Relaxed structures from a DFT study of CHC adsorbed on Al-terminated Al3Ta(110)

They can include metastable forms and reference structures, such as a clean host or a free molecule. Learned potentials proposed many of the starting structures, and made any amorphous part.

A slab (Al66C2HTa18), relaxed in rev-vdW-DF2 with the first 48 atoms held:
87
Lattice="10.8783 0 0 -2.7196 12.8247 0 0 0 25" pbc="T T F"
Al 1.36 2.138 6
Al 4.079 2.138 6
Al 6.799 2.138 6
Al 9.518 2.138 6
Al -1.36 6.412 6
Al 1.36 6.412 6
Al 4.079 6.412 6
Al 6.799 6.412 6
Al -1.36 10.687 6
Al 1.36 10.687 6
Al 4.079 10.687 6
Al 6.799 10.687 6
Al 0 0 7.36
Ta 2.72 0 7.36
Al 5.439 0 7.36
Ta 8.159 0 7.36
Ta 0 4.275 7.36
Al 2.72 4.275 7.36
Ta 5.439 4.275 7.36
Al 8.159 4.275 7.36
Al 0 8.55 7.36
Ta 2.72 8.55 7.36
Al 5.439 8.55 7.36
Ta 8.159 8.55 7.36
Al 1.36 2.138 8.72
Al 4.079 2.138 8.72
Al 6.799 2.138 8.72
Al 9.518 2.138 8.72
Al -1.36 6.412 8.72
Al 1.36 6.412 8.72
Al 4.079 6.412 8.72
Al 6.799 6.412 8.72
Al -1.36 10.687 8.72
Al 1.36 10.687 8.72
Al 4.079 10.687 8.72
Al 6.799 10.687 8.72
Ta 0 0 10.079
Al 2.72 0 10.079
Ta 5.439 0 10.079
Al 8.159 0 10.079
Al 0 4.275 10.079
Ta 2.72 4.275 10.079
Al 5.439 4.275 10.079
Ta 8.159 4.275 10.079
Ta 0 8.55 10.079
Al 2.72 8.55 10.079
Ta 5.439 8.55 10.079
Al 8.159 8.55 10.079
Al 1.356 2.132 11.414
Al 4.068 2.129 11.412
Al 6.809 2.128 11.413
Al 9.522 2.131 11.416
Al 1.365 6.415 11.414
Al 4.082 6.419 11.443
Al 6.795 6.42 11.444
Al 9.514 6.415 11.413
Al -1.358 10.692 11.41
Al 1.356 10.69 11.411
Al 4.078 10.691 11.41
Al 6.803 10.694 11.409
Ta -0.002 4.258 12.772
Ta 2.717 8.555 12.768
Ta 8.163 8.557 12.77
Ta -0.001 12.816 12.782
Ta 5.441 12.806 12.789
Ta 5.439 4.283 12.853
Al 5.439 8.582 12.918
Al 2.698 4.271 13.002
Al 8.18 4.271 13.002
Al 0.001 8.546 13.002
Al -2.718 12.817 13.016
Al 2.718 12.794 13.008
Al -1.36 10.678 14.045
Al 1.359 10.676 14.049
Al 1.354 2.125 14.057
Al 4.076 2.086 14.057
Al 6.802 2.084 14.06
Al 9.526 2.123 14.058
Al -1.326 6.401 14.053
Al 1.327 6.401 14.052
Al 4.076 10.675 14.061
Al 6.808 10.676 14.06
Al 3.969 6.568 14.191
Al 6.91 6.571 14.191
C 5.441 5.077 14.709
C 5.44 6.108 15.599
H 5.441 6.13 16.692

A slab (Al66C2HTa18), relaxed in rev-vdW-DF2 with the first 48 atoms held:
87
Lattice="10.8783 0 0 -2.7196 12.8247 0 0 0 25" pbc="T T F"
Al 1.36 2.138 6
Al 4.079 2.138 6
Al 6.799 2.138 6
Al 9.518 2.138 6
Al -1.36 6.412 6
Al 1.36 6.412 6
Al 4.079 6.412 6
Al 6.799 6.412 6
Al -1.36 10.687 6
Al 1.36 10.687 6
Al 4.079 10.687 6
Al 6.799 10.687 6
Al 0 0 7.36
Ta 2.72 0 7.36
Al 5.439 0 7.36
Ta 8.159 0 7.36
Ta 0 4.275 7.36
Al 2.72 4.275 7.36
Ta 5.439 4.275 7.36
Al 8.159 4.275 7.36
Al 0 8.55 7.36
Ta 2.72 8.55 7.36
Al 5.439 8.55 7.36
Ta 8.159 8.55 7.36
Al 1.36 2.138 8.72
Al 4.079 2.138 8.72
Al 6.799 2.138 8.72
Al 9.518 2.138 8.72
Al -1.36 6.412 8.72
Al 1.36 6.412 8.72
Al 4.079 6.412 8.72
Al 6.799 6.412 8.72
Al -1.36 10.687 8.72
Al 1.36 10.687 8.72
Al 4.079 10.687 8.72
Al 6.799 10.687 8.72
Ta 0 0 10.079
Al 2.72 0 10.079
Ta 5.439 0 10.079
Al 8.159 0 10.079
Al 0 4.275 10.079
Ta 2.72 4.275 10.079
Al 5.439 4.275 10.079
Ta 8.159 4.275 10.079
Ta 0 8.55 10.079
Al 2.72 8.55 10.079
Ta 5.439 8.55 10.079
Al 8.159 8.55 10.079
Al 1.362 2.132 11.401
Al 4.085 2.148 11.443
Al 9.515 2.126 11.409
Al -1.359 6.414 11.407
Al 1.365 6.419 11.405
Al 6.802 6.413 11.383
Al -1.36 10.688 11.419
Al 1.36 10.692 11.423
Al 4.077 10.685 11.423
Al 6.795 10.679 11.421
Al 6.797 2.143 11.462
Al 4.082 6.405 11.477
Ta 5.468 4.271 12.75
Ta 2.718 0.023 12.801
Ta 8.156 0.005 12.81
Ta 0.002 4.273 12.752
Ta 2.714 8.542 12.82
Ta 8.16 8.539 12.799
Al 8.202 4.243 12.908
Al 2.694 4.283 12.874
Al 5.442 0.056 13.025
Al -0.001 8.559 13.014
Al 8.156 12.817 13.011
Al 5.428 8.458 13.095
Al 1.323 2.152 14.04
Al 6.858 6.334 13.996
Al -1.34 6.393 14.044
Al 1.354 6.392 14.042
Al 9.533 2.146 14.055
Al -1.353 10.695 14.059
Al 1.364 10.688 14.067
Al 4.083 10.678 14.069
Al 6.789 10.678 14.056
Al 3.99 2.168 14.176
Al 6.842 2.206 14.219
Al 4.047 6.219 14.251
C 5.36 3.408 14.864
C 5.319 4.83 15.1
H 6.109 5.223 15.792

A slab (Al66C2HTa18), relaxed in rev-vdW-DF2 with the first 48 atoms held:
87
Lattice="10.8783 0 0 -2.7196 12.8247 0 0 0 25" pbc="T T F"
Al 1.36 2.138 6
Al 4.079 2.138 6
Al 6.799 2.138 6
Al 9.518 2.138 6
Al -1.36 6.412 6
Al 1.36 6.412 6
Al 4.079 6.412 6
Al 6.799 6.412 6
Al -1.36 10.687 6
Al 1.36 10.687 6
Al 4.079 10.687 6
Al 6.799 10.687 6
Al 0 0 7.36
Ta 2.72 0 7.36
Al 5.439 0 7.36
Ta 8.159 0 7.36
Ta 0 4.275 7.36
Al 2.72 4.275 7.36
Ta 5.439 4.275 7.36
Al 8.159 4.275 7.36
Al 0 8.55 7.36
Ta 2.72 8.55 7.36
Al 5.439 8.55 7.36
Ta 8.159 8.55 7.36
Al 1.36 2.138 8.72
Al 4.079 2.138 8.72
Al 6.799 2.138 8.72
Al 9.518 2.138 8.72
Al -1.36 6.412 8.72
Al 1.36 6.412 8.72
Al 4.079 6.412 8.72
Al 6.799 6.412 8.72
Al -1.36 10.687 8.72
Al 1.36 10.687 8.72
Al 4.079 10.687 8.72
Al 6.799 10.687 8.72
Ta 0 0 10.079
Al 2.72 0 10.079
Ta 5.439 0 10.079
Al 8.159 0 10.079
Al 0 4.275 10.079
Ta 2.72 4.275 10.079
Al 5.439 4.275 10.079
Ta 8.159 4.275 10.079
Ta 0 8.55 10.079
Al 2.72 8.55 10.079
Ta 5.439 8.55 10.079
Al 8.159 8.55 10.079
Al 6.796 2.136 11.399
Al 9.51 2.148 11.409
Al 1.349 2.151 11.41
Al -1.353 6.41 11.41
Al 1.376 6.409 11.411
Al 4.098 6.397 11.418
Al 6.812 6.409 11.421
Al -1.361 10.688 11.4
Al 1.341 10.671 11.444
Al 4.08 10.687 11.406
Al 6.809 10.687 11.419
Al 4.073 2.124 11.453
Ta 2.634 0.008 12.757
Ta 8.177 0.013 12.775
Ta 5.451 4.221 12.815
Ta 0.008 4.301 12.785
Ta 2.76 8.561 12.803
Ta 8.203 8.556 12.796
Al 0.025 8.536 12.936
Al 10.846 0.034 12.982
Al 2.725 4.268 13.008
Al 8.171 4.278 13.002
Al 5.493 8.521 13.007
Al 2.8 12.734 12.955
Al 6.846 2.123 14.034
Al -1.305 10.737 14.013
Al 4.251 10.657 14.047
Al 1.332 2.187 14.063
Al 9.537 2.152 14.059
Al -1.348 6.415 14.064
Al 1.393 6.418 14.063
Al 4.112 6.395 14.069
Al 6.816 6.393 14.066
Al 6.874 10.693 14.069
Al 4.05 2.014 14.2
Al 1.573 10.513 14.273
C 1.409 12.707 14.374
C 0.284 11.894 14.89
H -0.167 12.213 15.84

A slab (Al66C2HTa18), relaxed in rev-vdW-DF2 with the first 48 atoms held:
87
Lattice="10.8783 0 0 -2.7196 12.8247 0 0 0 25" pbc="T T F"
Al 1.36 2.138 6
Al 4.079 2.138 6
Al 6.799 2.138 6
Al 9.518 2.138 6
Al -1.36 6.412 6
Al 1.36 6.412 6
Al 4.079 6.412 6
Al 6.799 6.412 6
Al -1.36 10.687 6
Al 1.36 10.687 6
Al 4.079 10.687 6
Al 6.799 10.687 6
Al 0 0 7.36
Ta 2.72 0 7.36
Al 5.439 0 7.36
Ta 8.159 0 7.36
Ta 0 4.275 7.36
Al 2.72 4.275 7.36
Ta 5.439 4.275 7.36
Al 8.159 4.275 7.36
Al 0 8.55 7.36
Ta 2.72 8.55 7.36
Al 5.439 8.55 7.36
Ta 8.159 8.55 7.36
Al 1.36 2.138 8.72
Al 4.079 2.138 8.72
Al 6.799 2.138 8.72
Al 9.518 2.138 8.72
Al -1.36 6.412 8.72
Al 1.36 6.412 8.72
Al 4.079 6.412 8.72
Al 6.799 6.412 8.72
Al -1.36 10.687 8.72
Al 1.36 10.687 8.72
Al 4.079 10.687 8.72
Al 6.799 10.687 8.72
Ta 0 0 10.079
Al 2.72 0 10.079
Ta 5.439 0 10.079
Al 8.159 0 10.079
Al 0 4.275 10.079
Ta 2.72 4.275 10.079
Al 5.439 4.275 10.079
Ta 8.159 4.275 10.079
Ta 0 8.55 10.079
Al 2.72 8.55 10.079
Ta 5.439 8.55 10.079
Al 8.159 8.55 10.079
Al 1.356 2.136 11.399
Al 4.07 2.147 11.409
Al 6.787 2.151 11.41
Al -1.342 6.398 11.418
Al 1.372 6.408 11.421
Al 4.085 6.41 11.41
Al 6.814 6.409 11.411
Al -1.36 10.686 11.406
Al 1.369 10.687 11.419
Al 4.077 10.688 11.401
Al 6.78 10.672 11.444
Al 9.511 2.124 11.453
Ta 2.735 0.012 12.775
Ta 8.071 0.008 12.757
Ta 0.01 4.221 12.815
Ta 5.445 4.301 12.785
Ta 2.761 8.556 12.797
Ta 8.197 8.561 12.804
Al 5.461 8.537 12.936
Al 5.405 0.035 12.983
Al 2.73 4.278 13.003
Al 8.162 4.268 13.008
Al 0.051 8.521 13.007
Al -2.642 12.733 12.956
Al 1.403 2.123 14.034
Al -1.192 10.656 14.047
Al 4.131 10.738 14.014
Al 4.094 2.152 14.059
Al 6.768 2.187 14.063
Al -1.33 6.395 14.069
Al 1.374 6.393 14.066
Al 4.089 6.415 14.064
Al 6.829 6.418 14.063
Al 1.431 10.693 14.069
Al 9.487 2.014 14.202
Al 7.009 10.51 14.276
C 6.846 12.707 14.375
C 5.721 11.894 14.891
H 5.27 12.213 15.84
